Relaxed structures: In(101) on NaTaO3(120) (orthorhombic perovskite structure)

The metal film is strained to fit the substrate, and the learned potential PET-MAD placed it. DFT then relaxed the substrate's upper half and the film's two nearest planes, with the rest of the film rigid.

The substrate's slab alone (12 Na, 36 O and 12 Ta atoms), relaxed in r2SCAN+rVV10:
60
Lattice="0 5.4348 0 -13.4578 0 0 0 0 32.4435" pbc="T T F"
O -7.505 2.394 5.5
O -0.742 2.778 5.554
Na -9.677 2.643 6.118
Na -2.933 2.764 6.199
O -9.87 4.863 6.743
O -3.122 0.544 6.775
O -5.266 4.085 6.869
Ta -13.196 2.761 7.011
Ta -6.6 2.755 6.979
O -11.685 1.618 7.057
O -12.685 4.512 7.476
O -5.806 1.216 7.7
Ta -10.954 5.404 8.044
Ta -4.253 5.406 8.034
Na -1.227 0.015 8.257
O -7.878 3.179 8.258
O -0.876 2.279 8.396
Na -7.748 0.028 8.475
O -3.192 3.898 8.657
O -9.702 1.158 8.953
O -10.445 3.878 9.247
O -3.39 1.219 9.373
O -5.603 4.974 9.793
O -12.241 0.422 9.888
Na -12.334 2.703 10.043
Ta -9.039 2.717 9.982
Ta -2.276 2.718 9.986
Na -5.39 2.648 10.107
O -1.087 4.294 10.298
O -7.465 1.577 10.545
O -8.151 4.286 10.797
O -1.106 1.553 11.018
Na -10.227 5.362 11.221
Ta -13.34 -0.001 11.332
Ta -6.574 0.001 11.336
Na -3.272 5.426 11.279
O -3.372 3.146 11.43
O -10.012 2.257 11.525
O -12.238 3.931 11.941
O -5.166 1.161 12.07
O -5.913 3.878 12.37
O -12.417 1.179 12.655
Na -7.879 2.76 12.841
O -1.272 4.996 12.934
O -7.728 0.471 13.061
Na -0.941 2.729 13.053
Ta -11.367 2.696 13.283
Ta -4.663 2.684 13.275
O -9.85 3.99 13.589
O -2.932 1.79 13.844
Ta -2.419 0.042 14.312
Ta -9.016 0.059 14.331
O -3.926 4.33 14.261
O -10.314 1.423 14.451
O -12.507 3.247 14.543
O -5.743 2.146 14.578
Na -12.702 0.021 15.131
Na -5.944 5.355 15.182
O -1.424 0.056 15.776
O -8.119 5.096 15.804

The strained film alone (32 In atoms), relaxed in r2SCAN+rVV10:
32
Lattice="0 5.4348 0 -13.4578 0 0 0 0 32.4435" pbc="T T F"
In -12.987 2.637 18.142
In -6.252 2.602 18.136
In -2.921 2.631 18.148
In -9.648 2.595 18.173
In -11.286 5.322 18.216
In -7.957 5.306 18.189
In -4.548 5.329 18.217
In -1.23 5.349 18.174
In -13.013 0.828 20.899
In -9.644 0.818 20.905
In -6.273 0.825 20.899
In -2.906 0.833 20.894
In -11.329 3.538 20.875
In -7.961 3.531 20.908
In -4.593 3.541 20.87
In -1.239 3.544 20.91
In -12.859 0.937 23.876
In -9.495 0.937 23.876
In -6.13 0.937 23.876
In -2.766 0.937 23.876
In -11.177 3.654 23.876
In -7.812 3.654 23.876
In -4.448 3.654 23.876
In -1.083 3.654 23.876
In -11.34 1.755 26.575
In -7.976 1.755 26.575
In -4.611 1.755 26.575
In -1.247 1.755 26.575
In -13.022 4.472 26.575
In -9.658 4.472 26.575
In -6.293 4.472 26.575
In -2.929 4.472 26.575

The substrate's slab alone (12 Na, 36 O and 12 Ta atoms), relaxed in r2SCAN+rVV10:
60
Lattice="0 5.4348 0 -13.4578 0 0 0 0 32.4435" pbc="T T F"
O -7.505 2.394 5.5
O -0.742 2.778 5.554
Na -9.677 2.643 6.118
Na -2.933 2.764 6.199
O -9.87 4.863 6.743
O -3.122 0.544 6.775
O -5.266 4.085 6.869
Ta -13.196 2.761 7.011
Ta -6.6 2.755 6.979
O -11.685 1.618 7.057
O -12.685 4.512 7.476
O -5.806 1.216 7.7
Ta -10.954 5.404 8.044
Ta -4.253 5.406 8.034
Na -1.227 0.015 8.257
O -7.878 3.179 8.258
O -0.876 2.279 8.396
Na -7.748 0.028 8.475
O -3.192 3.898 8.657
O -9.702 1.158 8.953
O -10.445 3.878 9.247
O -3.39 1.219 9.373
O -5.603 4.974 9.793
O -12.241 0.422 9.888
Na -12.334 2.703 10.043
Ta -9.039 2.717 9.982
Ta -2.276 2.718 9.986
Na -5.39 2.648 10.107
O -1.087 4.294 10.298
O -7.465 1.577 10.545
O -8.15 4.285 10.798
O -1.111 1.549 11.015
Na -10.223 5.365 11.213
Ta -6.574 0.001 11.337
Ta -13.34 5.434 11.332
Na -3.271 5.429 11.279
O -3.373 3.147 11.429
O -10.014 2.254 11.523
O -12.225 3.939 11.944
O -5.169 1.164 12.07
O -5.91 3.881 12.374
O -12.432 1.192 12.65
Na -7.868 2.751 12.836
O -1.27 4.989 12.932
O -7.737 0.469 13.06
Na -0.934 2.726 13.052
Ta -11.362 2.692 13.284
Ta -4.658 2.686 13.275
O -9.817 3.946 13.611
O -2.927 1.787 13.837
Ta -9.017 0.043 14.335
Ta -2.413 0.04 14.311
O -3.922 4.33 14.266
O -10.349 1.376 14.446
O -12.493 3.259 14.544
O -5.737 2.145 14.578
Na -12.685 0.036 15.134
Na -5.94 5.361 15.19
O -1.414 0.065 15.772
O -8.114 5.114 15.812

The strained film alone (32 In atoms), relaxed in r2SCAN+rVV10:
32
Lattice="0 5.4348 0 -13.4578 0 0 0 0 32.4435" pbc="T T F"
In -10.98 2.36 17.779
In -7.615 2.36 17.779
In -4.251 2.36 17.779
In -0.886 2.36 17.779
In -12.662 5.078 17.779
In -9.297 5.078 17.779
In -5.933 5.078 17.779
In -2.569 5.078 17.779
In -11.061 0.522 20.505
In -7.697 0.522 20.505
In -4.332 0.522 20.505
In -0.968 0.522 20.505
In -12.743 3.239 20.505
In -9.379 3.239 20.505
In -6.015 3.239 20.505
In -2.65 3.239 20.505
In -12.908 1.365 23.228
In -9.543 1.365 23.228
In -6.179 1.365 23.228
In -2.814 1.365 23.228
In -11.226 4.082 23.228
In -7.861 4.082 23.228
In -4.497 4.082 23.228
In -1.132 4.082 23.228
In -11.389 2.183 25.927
In -8.024 2.183 25.927
In -4.66 2.183 25.927
In -1.296 2.183 25.927
In -13.071 4.9 25.927
In -9.707 4.9 25.927
In -6.342 4.9 25.927
In -2.978 4.9 25.927
